Relaxed structures from a DFT study of C on O's site in SiO2 (P3221)

They can include metastable forms, forms that only their symmetry keeps from distorting, and reference structures, such as a clean host or a free molecule. Many lattices were held, and may come from another functional. Learned potentials proposed many of the starting structures, and made any amorphous part.

A supercell with the defect (1 C, 47 O and 24 Si atoms, charge -2), relaxed in r2SCAN:
72
Lattice="0 -8.5203 -5.416 0 8.5203 -5.416 9.8384 0 -5.416" pbc="T T T"
Si 8.745 1.955 -14.37
O 8.282 0.568 -13.688
O 6.339 -1.166 -13.284
O 8.837 3.084 -13.211
Si 9.717 -4.271 -12.686
Si 7.251 -0.033 -12.597
Si 9.74 4.265 -12.594
O 8.853 -3.03 -12.144
O 6.305 1.13 -12.001
O 8.812 5.435 -12.011
O 5.713 3.632 -11.491
O 8.123 -0.652 -11.391
O 3.189 -0.538 -11.41
Si 3.703 -2.005 -10.955
Si 8.631 6.582 -10.878
Si 8.649 -2.076 -10.845
Si 6.225 2.256 -10.836
O 5.182 -1.923 -10.339
O 7.682 2.487 -10.188
O 2.774 2.567 -10.195
O 7.722 -6.086 -10.066
Si 6.059 -3.27 -9.953
O 7.623 -2.768 -9.841
O 2.706 -2.548 -9.798
O 5.203 1.772 -9.69
O 7.622 6.006 -9.749
O 0.366 1.748 -9.627
Si 1.297 -2.289 -9.076
Si 6.187 6.262 -9.059
Si 8.642 1.926 -9.002
Si 3.772 2.054 -9.012
O 5.615 4.883 -8.485
O 5.772 -3.798 -8.439
O 0.855 -3.703 -8.428
O 8.08 0.58 -8.372
O 3.178 0.673 -8.432
O 3.819 -5.426 -7.86
O 1.409 -1.178 -7.902
O 8.785 3.099 -7.887
O 3.863 3.129 -7.825
O 6.067 -1.135 -7.61
Si 4.809 -4.27 -7.273
Si 2.299 0.008 -7.264
Si 7.051 -0.029 -7.195
Si 4.752 4.355 -7.174
O 3.66 5.568 -6.856
O 1.364 -7.327 -6.599
O 3.874 -3.124 -6.618
O 1.33 1.122 -6.595
O 6.356 1.335 -6.587
O 3.221 -0.593 -6.095
O 0.749 -4.86 -6.035
O 8.172 -0.524 -6.039
O 0.807 3.633 -5.991
C 5.692 3.996 -5.742
Si 3.786 -1.974 -5.488
Si 1.315 -6.235 -5.403
Si 1.292 2.21 -5.391
Si 6.239 2.372 -5.359
O 2.756 2.403 -4.76
O 0.224 -1.817 -4.698
O 5.166 -1.667 -4.736
O 0.238 6.769 -4.743
O 2.72 -2.486 -4.364
O 0.27 1.69 -4.253
O 5.272 1.651 -4.204
Si 1.32 -2.275 -3.606
Si 3.816 1.966 -3.613
O 0.869 -3.669 -2.922
O 3.262 0.596 -2.949
O 1.388 -1.135 -2.454
Si 2.297 0.027 -1.799

A supercell with the defect (1 C, 47 O and 24 Si atoms, charge -2), relaxed in HSE06:
72
Lattice="0 -8.5203 -5.416 0 8.5203 -5.416 9.8384 0 -5.416" pbc="T T T"
Si 8.743 1.963 -14.368
O 8.287 0.581 -13.677
O 6.351 -1.157 -13.297
O 8.851 3.092 -13.217
Si 9.725 -4.271 -12.687
Si 7.259 -0.034 -12.598
Si 9.752 4.265 -12.592
O 8.864 -3.039 -12.134
O 6.312 1.118 -11.991
O 8.826 5.429 -12.001
O 5.718 3.617 -11.504
O 8.13 -0.662 -11.402
O 3.196 -0.549 -11.421
Si 3.699 -2.014 -10.96
Si 8.629 6.577 -10.877
Si 8.646 -2.082 -10.844
Si 6.221 2.247 -10.837
O 5.169 -1.933 -10.335
O 7.669 2.485 -10.179
O 2.761 2.568 -10.182
O 7.707 -6.079 -10.047
Si 6.052 -3.272 -9.953
O 7.61 -2.766 -9.852
O 2.69 -2.547 -9.813
O 7.608 6.002 -9.763
O 5.189 1.77 -9.704
O 0.351 1.748 -9.639
Si 1.294 -2.283 -9.075
Si 6.186 6.264 -9.059
Si 8.64 1.932 -9.003
Si 3.769 2.058 -9.013
O 5.626 4.891 -8.468
O 5.773 -3.793 -8.438
O 0.865 -3.693 -8.417
O 8.088 0.593 -8.361
O 3.181 0.682 -8.423
O 3.824 -5.419 -7.868
O 1.419 -1.171 -7.91
O 8.795 3.109 -7.901
O 3.878 3.133 -7.832
O 6.075 -1.119 -7.617
Si 4.815 -4.274 -7.276
Si 2.308 0.006 -7.264
Si 7.06 -0.024 -7.192
Si 4.757 4.354 -7.171
O 3.663 5.559 -6.855
O 1.374 -7.338 -6.588
O 3.886 -3.134 -6.61
O 1.342 1.111 -6.584
O 6.371 1.334 -6.574
O 3.229 -0.606 -6.105
O 0.752 -4.874 -6.045
O 8.177 -0.535 -6.047
O 0.816 3.622 -5.999
C 5.685 3.99 -5.736
Si 3.783 -1.983 -5.489
Si 1.312 -6.242 -5.403
Si 1.291 2.205 -5.391
Si 6.235 2.369 -5.352
O 0.21 -1.821 -4.685
O 5.153 -1.675 -4.725
O 2.746 2.402 -4.75
O 0.222 6.77 -4.726
O 2.706 -2.487 -4.378
O 0.258 1.691 -4.265
O 5.261 1.649 -4.21
Si 1.317 -2.271 -3.607
Si 3.814 1.971 -3.613
O 0.877 -3.658 -2.912
O 3.265 0.608 -2.941
O 1.399 -1.126 -2.466
Si 2.305 0.026 -1.8

A supercell with the defect (1 C, 47 O and 24 Si atoms, charge -2), relaxed in PBEsol:
72
Lattice="0 -8.5203 -5.416 0 8.5203 -5.416 9.8384 0 -5.416" pbc="T T T"
Si 8.748 1.954 -14.378
O 8.273 0.553 -13.714
O 6.329 -1.186 -13.26
O 8.822 3.074 -13.199
Si 9.702 -4.273 -12.687
Si 7.247 -0.031 -12.599
Si 9.735 4.265 -12.595
O 8.832 -3.017 -12.165
O 6.289 1.14 -12.015
O 8.797 5.448 -12.033
O 5.705 3.649 -11.465
O 8.135 -0.624 -11.381
O 3.182 -0.52 -11.388
Si 3.708 -1.998 -10.95
Si 8.63 6.589 -10.881
Si 8.656 -2.066 -10.849
Si 6.226 2.258 -10.831
O 5.194 -1.894 -10.331
O 7.699 2.493 -10.2
O 2.794 2.584 -10.213
O 7.745 -6.067 -10.096
Si 6.065 -3.257 -9.947
O 7.638 -2.758 -9.825
O 2.721 -2.563 -9.782
O 5.218 1.754 -9.67
O 7.641 5.988 -9.734
O 0.386 1.74 -9.615
Si 1.295 -2.297 -9.077
Si 6.192 6.253 -9.058
Si 8.639 1.91 -8.997
Si 3.771 2.051 -9.011
O 3.164 0.657 -8.451
O 5.606 4.861 -8.504
O 5.797 -3.804 -8.427
O 0.842 -3.726 -8.448
O 8.066 0.548 -8.39
O 3.812 -5.428 -7.855
O 1.39 -1.195 -7.883
O 8.762 3.079 -7.863
O 3.843 3.121 -7.807
O 6.032 -1.156 -7.589
Si 4.808 -4.267 -7.27
Si 2.284 0.008 -7.264
Si 7.028 -0.038 -7.195
Si 4.742 4.359 -7.175
O 3.651 5.587 -6.869
O 1.352 -7.31 -6.619
O 3.857 -3.113 -6.635
O 1.303 1.13 -6.607
O 6.341 1.351 -6.614
O 3.217 -0.568 -6.08
O 0.744 -4.836 -6.02
O 8.16 -0.506 -6.027
O 0.801 3.649 -5.973
C 5.682 4.008 -5.736
Si 3.798 -1.961 -5.493
Si 1.32 -6.224 -5.406
Si 1.29 2.213 -5.387
Si 6.243 2.38 -5.367
O 2.773 2.406 -4.778
O 0.253 6.784 -4.762
O 0.248 -1.81 -4.719
O 5.19 -1.647 -4.748
O 2.747 -2.491 -4.35
O 5.297 1.639 -4.195
O 0.284 1.677 -4.23
Si 1.332 -2.279 -3.607
Si 3.829 1.963 -3.618
O 3.272 0.581 -2.959
O 0.875 -3.687 -2.934
O 1.374 -1.139 -2.443
Si 2.295 0.03 -1.799

A supercell with the defect (1 C, 47 O and 24 Si atoms, charge -2), relaxed in RPBE:
72
Lattice="0 -8.5203 -5.416 0 8.5203 -5.416 9.8384 0 -5.416" pbc="T T T"
Si 8.75 1.942 -14.384
O 8.268 0.531 -13.731
O 6.3 -1.186 -13.254
O 8.796 3.061 -13.192
Si 9.694 -4.269 -12.683
Si 7.231 -0.028 -12.603
Si 9.712 4.265 -12.602
O 8.822 -3.002 -12.173
O 6.273 1.159 -12.031
O 8.764 5.449 -12.046
O 8.118 -0.606 -11.369
O 3.192 -0.505 -11.384
O 5.691 3.669 -11.44
Si 3.719 -1.989 -10.941
Si 8.63 6.592 -10.881
Si 8.659 -2.05 -10.848
Si 6.226 2.266 -10.828
O 5.214 -1.876 -10.327
O 7.71 2.505 -10.209
O 2.809 2.594 -10.215
O 7.769 -6.074 -10.124
Si 6.078 -3.252 -9.937
O 7.662 -2.76 -9.805
O 2.741 -2.561 -9.759
O 5.233 1.738 -9.655
O 7.658 5.984 -9.713
O 0.404 1.731 -9.601
Si 1.297 -2.301 -9.077
Si 6.193 6.244 -9.055
Si 8.645 1.913 -8.996
Si 3.777 2.042 -9.004
O 0.841 -3.74 -8.457
O 3.166 0.637 -8.458
O 5.612 4.842 -8.505
O 5.809 -3.811 -8.415
O 8.082 0.534 -8.405
O 3.806 -5.439 -7.851
O 1.367 -1.2 -7.871
O 3.833 3.108 -7.787
O 8.743 3.078 -7.848
O 6.021 -1.146 -7.612
Si 4.798 -4.267 -7.266
Si 2.275 0.006 -7.261
Si 7.023 -0.036 -7.209
Si 4.743 4.354 -7.165
O 3.646 5.586 -6.86
O 3.829 -3.107 -6.652
O 1.346 -7.3 -6.625
O 1.289 1.139 -6.616
O 6.326 1.362 -6.64
O 3.209 -0.558 -6.064
O 0.744 -4.82 -6.007
O 8.15 -0.498 -6.02
O 0.798 3.668 -5.975
C 5.694 4.014 -5.729
Si 3.79 -1.964 -5.492
Si 1.327 -6.217 -5.402
Si 1.295 2.226 -5.392
Si 6.25 2.379 -5.376
O 5.2 -1.659 -4.764
O 2.79 2.422 -4.797
O 0.271 6.785 -4.784
O 0.264 -1.775 -4.737
O 2.753 -2.505 -4.335
O 5.309 1.625 -4.197
O 0.303 1.685 -4.218
Si 1.324 -2.277 -3.609
Si 3.833 1.955 -3.626
O 0.848 -3.695 -2.957
O 3.265 0.564 -2.979
O 1.356 -1.146 -2.427
Si 2.292 0.03 -1.799
